Relaxed structures: Im-3m V(110) on C2/m CoGe(100)

9 cells of V(110) on 3 of CoGe(100), with [1-13] along [001]; the film is strained by −0.1% and −4.2% in the plane and +3.5% along its normal. The learned potential PET-MAD placed the film on the substrate, for up to three pairs of terminations. DFT then relaxed up to 6 Å on each side of the interface, with the rest of the substrate held and the rest of the film rigid, and the same atoms of each slab alone.

The interface (Co36Ge36V54), relaxed in r2SCAN+rVV10:
126
Lattice="0 4.8611 0 -11.112 0 0 0 0 40.96" pbc="T T F"
Ge -9.264 3.108 6.533
Ge -5.559 3.108 6.533
Ge -1.855 3.108 6.533
Co -9.264 0.704 6.813
Co -5.56 0.704 6.813
Co -1.856 0.704 6.813
Co -7.413 4.099 7.755
Co -3.709 4.099 7.755
Co -0.005 4.099 7.755
Ge -7.412 1.676 7.911
Ge -3.708 1.676 7.911
Ge -0.004 1.676 7.911
Ge -9.263 4.182 9.218
Ge -5.559 4.182 9.218
Ge -1.855 4.182 9.218
Co -7.41 0.507 10.005
Co -3.706 0.507 10.005
Co -0.002 0.507 10.005
Co -7.41 2.938 10.015
Co -3.706 2.938 10.015
Co -0.002 2.938 10.015
Ge -9.262 1.703 10.792
Ge -5.558 1.703 10.792
Ge -1.854 1.703 10.792
Ge -7.408 4.174 12.096
Ge -3.704 4.174 12.096
Ge 0 4.174 12.096
Co -7.408 1.733 12.24
Co -3.704 1.733 12.24
Co 0 1.733 12.24
Co -9.26 0.246 13.461
Co -5.556 0.246 13.461
Co -1.852 0.246 13.461
Ge -9.26 2.667 13.605
Ge -5.556 2.667 13.605
Ge -1.852 2.667 13.605
Ge -7.408 0.273 14.902
Ge -3.704 0.273 14.902
Ge 0 0.273 14.902
Co -9.26 1.47 15.699
Co -5.556 1.47 15.699
Co -1.852 1.47 15.699
Co -9.26 3.901 15.699
Co -5.556 3.901 15.699
Co -1.852 3.901 15.699
Ge -7.408 2.667 16.495
Ge -3.704 2.667 16.495
Ge 0 2.667 16.495
Ge -9.204 0.288 17.788
Ge -5.581 0.278 17.779
Ge -1.88 0.266 17.756
Co -5.58 2.693 17.94
Co -1.858 2.684 17.949
Co -9.224 2.716 17.952
Co -3.772 1.2 19.11
Co -11.035 1.253 19.071
Ge -11.102 3.723 19.232
Co -7.399 1.206 19.287
Ge -7.386 3.632 19.329
Ge -3.736 3.587 19.253
Ge -1.847 1.341 20.353
Ge -9.238 1.332 20.643
Ge -5.565 1.204 20.67
Co -0.015 2.567 21.317
Co -3.673 4.756 21.278
Co -0.121 0.262 21.474
Co -3.59 2.177 21.599
Co -7.334 0.027 21.733
Ge -5.451 3.533 21.836
Ge -9.357 3.826 21.827
Co -7.479 2.408 21.853
Ge -1.853 3.678 21.918
V -5.023 0.902 23.568
V -9.813 1.544 23.551
V -2.607 0.396 23.699
V -1.122 2.085 23.699
V -3.766 3.14 23.736
V -11.067 4.203 23.701
V -7.416 1.212 23.927
V -6.266 3.519 24.069
V -8.572 3.777 24.062
V -0.635 0.869 25.857
V -3.083 1.597 25.867
V -10.557 2.976 25.897
V -1.86 3.67 25.895
V -4.286 4.345 25.916
V -9.318 0.321 25.961
V -5.518 2.132 25.976
V -8.038 2.528 26.072
V -6.799 4.788 26.071
V -2.468 0.163 28.099
V -4.905 0.76 28.106
V -7.419 1.229 28.121
V -9.929 1.703 28.102
V -1.247 2.305 28.098
V -3.666 2.908 28.091
V -0.049 4.42 28.085
V -6.144 3.438 28.155
V -8.697 3.882 28.153
V -9.268 0.42 30.317
V -0.625 0.96 30.317
V -3.095 1.5 30.317
V -5.564 2.041 30.317
V -8.033 2.581 30.317
V -10.503 3.121 30.317
V -1.86 3.661 30.317
V -4.329 4.201 30.317
V -6.799 4.741 30.317
V -2.477 0.149 32.499
V -4.946 0.689 32.499
V -7.415 1.229 32.499
V -9.885 1.77 32.499
V -1.242 2.31 32.499
V -3.712 2.85 32.499
V -6.181 3.39 32.499
V -8.65 3.93 32.499
V -0.008 4.47 32.499
V -9.268 0.419 34.54
V -0.625 0.96 34.54
V -3.094 1.5 34.54
V -5.564 2.04 34.54
V -8.033 2.58 34.54
V -10.502 3.12 34.54
V -1.859 3.66 34.54
V -4.329 4.2 34.54
V -6.798 4.74 34.54

The strained slab of Im-3m V(110) alone (V54), relaxed in r2SCAN+rVV10:
54
Lattice="0 4.8611 0 -11.112 0 0 0 0 24" pbc="T T F"
V -2.472 0.15 6.617
V -4.941 0.69 6.617
V -7.412 1.23 6.617
V -9.88 1.77 6.616
V -1.236 2.31 6.617
V -3.707 2.851 6.617
V -6.178 3.391 6.617
V -8.646 3.931 6.617
V -0.002 4.471 6.617
V -9.263 0.42 8.707
V -0.62 0.961 8.706
V -3.09 1.501 8.705
V -5.559 2.041 8.705
V -8.029 2.58 8.706
V -10.498 3.121 8.706
V -1.855 3.662 8.705
V -4.325 4.201 8.705
V -6.794 4.741 8.706
V -2.472 0.15 10.868
V -4.941 0.69 10.868
V -7.41 1.23 10.869
V -9.88 1.77 10.869
V -1.238 2.311 10.869
V -3.707 2.851 10.868
V -6.175 3.391 10.868
V -8.644 3.93 10.869
V -0.003 4.471 10.869
V -9.262 0.42 13.082
V -0.619 0.96 13.082
V -3.088 1.5 13.082
V -5.558 2.04 13.082
V -8.027 2.58 13.082
V -10.496 3.12 13.082
V -1.854 3.66 13.082
V -4.323 4.201 13.082
V -6.792 4.741 13.082
V -2.47 0.149 15.264
V -4.94 0.689 15.264
V -7.409 1.229 15.264
V -9.879 1.769 15.264
V -1.236 2.309 15.264
V -3.705 2.849 15.264
V -6.175 3.389 15.264
V -8.644 3.93 15.264
V -0.001 4.47 15.264
V -9.261 0.419 17.304
V -0.618 0.959 17.304
V -3.088 1.499 17.304
V -5.557 2.039 17.304
V -8.026 2.58 17.304
V -10.496 3.12 17.304
V -1.853 3.66 17.304
V -4.322 4.2 17.304
V -6.792 4.74 17.304

The interface (Co36Ge36V54), relaxed in r2SCAN+rVV10:
126
Lattice="0 4.8611 0 -11.112 0 0 0 0 43.2" pbc="T T F"
Ge -7.411 3.121 7.609
Ge -3.707 3.121 7.609
Ge -0.003 3.121 7.609
Co -9.264 1.952 8.32
Co -5.56 1.952 8.32
Co -1.856 1.952 8.32
Co -9.264 4.34 8.259
Co -5.56 4.34 8.259
Co -1.856 4.34 8.259
Ge -7.411 0.685 8.967
Ge -3.707 0.685 8.967
Ge -0.003 0.685 8.967
Ge -9.261 3.181 10.347
Ge -5.557 3.181 10.347
Ge -1.853 3.181 10.347
Co -9.26 0.737 10.496
Co -5.556 0.737 10.496
Co -1.852 0.737 10.496
Co -7.409 4.12 11.668
Co -3.705 4.12 11.668
Co -0.001 4.12 11.668
Ge -7.409 1.685 11.813
Ge -3.705 1.685 11.813
Ge -0.001 1.685 11.813
Ge -9.26 4.174 13.108
Ge -5.556 4.174 13.108
Ge -1.852 4.174 13.108
Co -7.408 0.509 13.905
Co -3.704 0.509 13.905
Co 0 0.509 13.905
Co -7.408 2.94 13.905
Co -3.704 2.94 13.905
Co 0 2.94 13.905
Ge -9.26 1.706 14.702
Ge -5.556 1.706 14.702
Ge -1.852 1.706 14.702
Ge -7.408 4.174 15.999
Ge -3.704 4.174 15.999
Ge 0 4.174 15.999
Co -7.408 1.733 16.143
Co -3.704 1.733 16.143
Co 0 1.733 16.143
Co -9.26 0.246 17.364
Co -5.556 0.246 17.364
Co -1.852 0.246 17.364
Ge -9.26 2.667 17.508
Ge -5.556 2.667 17.508
Ge -1.852 2.667 17.508
Ge -11.101 0.274 18.804
Ge -7.418 0.275 18.795
Ge -3.702 0.267 18.795
Co -5.562 1.442 19.585
Co -1.835 1.471 19.604
Co -9.249 3.906 19.626
Co -5.567 3.874 19.588
Co -1.845 3.897 19.596
Co -9.272 1.477 19.655
Ge -3.701 2.667 20.297
Ge -7.415 2.65 20.365
Ge -11.105 2.686 20.369
Ge -5.569 0.222 21.654
Ge -1.909 0.315 21.655
Ge -9.184 0.38 21.719
Co -5.528 2.562 21.814
Co -1.892 2.717 21.881
Co -9.245 2.823 21.984
Co -11.11 1.428 22.781
Ge -0.062 3.92 22.911
Co -3.722 0.956 22.959
Co -7.357 1.209 22.994
Ge -3.779 3.425 23.029
Ge -7.286 3.666 22.976
V -9.283 0.242 24.662
V -5.614 2.274 24.711
V -1.898 3.699 24.834
V -0.625 0.835 24.865
V -3.125 1.694 24.989
V -8.104 2.521 24.997
V -10.505 2.883 24.991
V -6.814 0.026 25.072
V -4.383 4.482 25.16
V -0.035 4.376 27.049
V -2.471 0.211 27.093
V -4.997 0.852 27.135
V -7.479 1.261 27.098
V -9.932 1.664 27.053
V -1.281 2.329 27.053
V -3.744 3 27.122
V -6.241 3.474 27.089
V -8.706 3.897 27.053
V -0.661 0.954 29.249
V -8.077 2.585 29.241
V -9.328 0.4 29.258
V -3.122 1.564 29.262
V -5.605 2.096 29.269
V -10.536 3.092 29.25
V -1.883 3.698 29.286
V -4.377 4.267 29.283
V -6.869 4.772 29.262
V -2.52 0.168 31.466
V -4.989 0.708 31.466
V -7.458 1.248 31.466
V -9.928 1.788 31.466
V -1.285 2.328 31.466
V -3.755 2.868 31.466
V -6.224 3.408 31.466
V -8.693 3.949 31.466
V -0.051 4.489 31.466
V -9.31 0.437 33.648
V -0.667 0.977 33.648
V -3.137 1.517 33.648
V -5.606 2.057 33.648
V -8.075 2.597 33.648
V -10.545 3.137 33.648
V -1.902 3.677 33.648
V -4.371 4.218 33.648
V -6.841 4.758 33.648
V -2.519 0.167 35.689
V -4.989 0.707 35.689
V -7.458 1.247 35.689
V -9.927 1.787 35.689
V -1.285 2.327 35.689
V -3.754 2.868 35.689
V -6.223 3.408 35.689
V -8.693 3.948 35.689
V -0.05 4.488 35.689
